Relaxed point defects in Sr12Al14O33 (I-4)

Each is one defect in a periodic cell, named by the atoms that it adds and removes. Nearby atoms may have rearranged, and its site needn't be the most stable one. Unless it was free, the lattice is the bulk crystal's, which may come from another functional.

One interstitial Se atom (Al14O33SeSr12, charge -2), loosely relaxed in r2SCAN:
60
Lattice="6.1724 -6.1724 6.1325 6.1724 6.1724 6.1325 -6.1724 -6.1724 6.1325" pbc="T T T"
O 1.15 0.354 1.289
O 2.491 -0.417 3.502
O -0.621 -2.17 3.83
Al 3.146 -1.563 4.641
Sr 3.045 1.78 4.621
Se -3.011 -4.594 4.792
Al 0.281 -3.257 4.82
O 1.919 -2.664 5.26
O 5.284 2.412 5.466
O 3.784 -0.453 5.856
Al 6.132 -6.147 6.179
Sr -0.314 -6.11 6.328
O -0.333 -3.57 6.459
O 2.076 -5.453 6.942
O 4.666 -6.737 6.972
O 2.669 1.795 7.144
Al 3.375 0.187 7.471
Al -1.568 -3.176 7.643
Sr 1.726 -3.185 7.743
Sr 4.784 3.11 7.83
Al 3.182 -6.414 7.855
Al -3.36 -6.139 7.945
O 5.002 0.599 8.047
O 7.412 -0.609 8.085
O -2.519 -4.552 8.223
O 2.589 -8.027 8.271
O 2.445 -0.967 8.358
Sr 0.116 -0.009 8.468
O -0.511 -2.578 8.937
Al 6.207 0.045 9.194
O 3.56 -5.693 9.445
O 7.071 -3.653 9.778
O -1.833 -8.843 10.127
Sr 6.167 -5.991 10.078
O 6.834 1.337 10.218
O 1.686 -3.622 10.294
O 5.619 -1.166 10.302
Al -0.174 -9.384 10.488
Al 0.113 -2.807 10.569
Al 3.09 -4.599 10.739
Sr 3.17 -7.91 10.776
Sr 3.02 -1.284 10.755
Al 6.027 -2.801 10.86
Sr 9.358 1.301 10.895
O 4.357 -3.43 11.017
O 0.495 -1.199 11.163
O 0.748 -8.19 11.348
O -0.484 -10.803 11.52
Sr 0.083 -6.008 12.051
O 2.648 -5.576 12.145
O 5.934 -5.512 12.392
O 6.704 -2.455 12.474
O 3.766 -1.127 13.202
O 3.494 -8.071 13.307
Sr 1.337 -9.466 13.466
Sr 4.511 -3.516 13.573
Al 2.895 -6.454 13.699
Al 7.697 -3.128 13.782
O 3.827 -5.562 14.836
O 6.556 -3.663 15.004

One interstitial Se atom (Al14O33SeSr12), loosely relaxed in r2SCAN:
60
Lattice="6.1724 -6.1724 6.1325 6.1724 6.1724 6.1325 -6.1724 -6.1724 6.1325" pbc="T T T"
O 2.566 -0.508 3.327
O -0.753 -2.407 3.663
Al 3.099 -1.593 4.597
Sr 2.958 1.635 4.63
Al 0.223 -3.359 4.717
O 1.845 -2.731 5.076
O 3.739 -0.598 5.904
Se 0.317 -0.254 6.064
Sr 0.017 -6.193 6.345
O -0.505 -3.68 6.308
O 2.256 -5.322 6.931
O 4.847 -6.688 7.115
O -4.821 -5.717 7.133
O 2.804 1.801 7.114
Al 3.373 0.166 7.481
Sr 4.826 3.099 7.544
Al -1.535 -3.119 7.618
Sr 7.532 -3.147 7.606
Sr 1.732 -2.947 7.599
Al 3.235 -6.416 7.84
Al -3.226 -6.047 7.861
O 2.625 -8.049 8.12
O 7.452 -0.645 8.099
O 5.009 0.578 8.063
O -2.578 -4.427 8.191
O 2.465 -0.783 8.598
O -0.437 -2.559 8.865
Sr 0.063 0.048 8.938
Al 6.203 -0.049 9.175
Sr 6.154 -6.188 9.309
O 3.618 -5.791 9.462
O 6.944 -3.861 9.827
O -1.8 -8.849 10.174
O 1.792 -3.618 10.162
O 5.569 -1.285 10.235
O 6.798 1.187 10.268
Al -0.165 -9.418 10.55
Al 0.177 -2.943 10.471
Sr 3.158 -7.97 10.689
Al 3.105 -4.667 10.711
Sr 3.081 -1.403 10.809
Sr 9.313 1.292 10.796
Al 5.985 -2.899 10.899
O -0.475 -11.038 11.222
O 4.341 -3.525 11.2
O 0.517 -1.358 11.201
O -0.853 -3.951 11.411
O 0.82 -8.413 11.542
Sr 0.045 -6.162 12.035
O 2.574 -5.699 12.034
Al 0.017 -0.032 12.229
O 6.775 -2.381 12.405
O 6.318 -4.806 13.005
O 3.955 -0.903 13.052
O 3.48 -8.085 13.232
Al 2.905 -6.451 13.614
Al 7.675 -3.247 13.674
Sr 4.514 -3.291 13.753
O 3.827 -5.496 14.709
O 6.733 -3.525 15.136

One interstitial Se atom (Al14O33SeSr12, charge -1, atomic moments summing to 0.2 μB), loosely relaxed in r2SCAN:
60
Lattice="6.1724 -6.1724 6.1325 6.1724 6.1724 6.1325 -6.1724 -6.1724 6.1325" pbc="T T T"
Sr -0.004 -0.043 3.16
O 2.572 -0.482 3.338
O -0.782 -2.402 3.701
Al 3.093 -1.586 4.594
Sr 2.955 1.646 4.636
Al 0.219 -3.361 4.723
O 1.842 -2.726 5.08
O 3.736 -0.587 5.898
Se 0.285 -0.247 6.043
Sr 0.033 -6.199 6.347
O -0.482 -3.681 6.327
O 2.271 -5.32 6.925
O 4.86 -6.694 7.116
O -4.818 -5.708 7.132
O 2.807 1.795 7.13
Al 3.375 0.157 7.484
Sr 4.882 3.094 7.547
Sr 7.512 -3.152 7.595
Al -1.531 -3.119 7.62
Sr 1.731 -2.946 7.603
Al 3.245 -6.423 7.828
Al -3.223 -6.042 7.862
O 2.627 -8.051 8.119
O 7.459 -0.651 8.109
O 5.009 0.567 8.066
O -2.582 -4.417 8.197
O 2.476 -0.797 8.604
O -0.433 -2.554 8.865
Sr 0.073 0.054 8.957
Al 6.205 -0.053 9.178
O 3.63 -5.78 9.442
O 6.933 -3.87 9.819
O -1.818 -8.849 10.164
O 1.785 -3.636 10.151
O 5.567 -1.293 10.232
O 6.783 1.178 10.286
Al 0.18 -2.934 10.475
Al -0.183 -9.407 10.554
Sr 3.134 -7.964 10.674
Al 3.104 -4.676 10.709
Sr 3.068 -1.401 10.846
Sr 9.305 1.289 10.78
Al 5.984 -2.903 10.895
O -0.481 -11.028 11.227
O 4.342 -3.531 11.191
O 0.515 -1.329 11.162
O -0.878 -3.938 11.388
O 0.799 -8.396 11.542
Sr 0.062 -6.126 12.043
O 2.594 -5.742 12.012
Al 0.024 -0.03 12.225
O 6.792 -2.387 12.392
O 6.316 -4.804 13.026
O 3.985 -0.881 13.066
O 3.47 -8.103 13.225
Al 2.911 -6.46 13.61
Sr 4.47 -3.3 13.747
Al 7.675 -3.248 13.678
O 3.85 -5.536 14.716
O 6.731 -3.502 15.144
